Relaxed crystal structures

AlSe (P-6m2), relaxed in r2SCAN+rVV10:
{"group": "P-6m2", "cell": {"a": 3.747, "c": 16.444}, "sites": [["Al", "2g", 0, 0, 0.0784], ["Al", "2h", "1/3", "2/3", 0.4216], ["Se", "2i", "2/3", "1/3", 0.148], ["Se", "2g", 0, 0, 0.352]]}

Ga2SeS (P-6m2), relaxed in r2SCAN+rVV10:
{"group": "P-6m2", "cell": {"a": 3.669, "c": 15.812}, "sites": [["Ga", "2g", 0, 0, 0.0771], ["Ga", "2h", "1/3", "2/3", 0.4232], ["S", "2i", "2/3", "1/3", 0.1422], ["Se", "2g", 0, 0, 0.3476]]}

In2SeS (P-6m2), relaxed in r2SCAN+rVV10:
{"group": "P-6m2", "cell": {"a": 3.945, "c": 16.547}, "sites": [["In", "2g", 0, 0, 0.0844], ["In", "2h", "1/3", "2/3", 0.416], ["S", "2i", "2/3", "1/3", 0.1524], ["Se", "2g", 0, 0, 0.337]]}

GaAlSe2 (P-6m2), relaxed in r2SCAN+rVV10:
{"group": "P-6m2", "cell": {"a": 3.751, "c": 16.252}, "sites": [["Al", "2g", 0, 0, 0.0793], ["Ga", "2h", "1/3", "2/3", 0.4252], ["Se", "2i", "2/3", "1/3", 0.1496], ["Se", "2g", 0, 0, 0.3539]]}
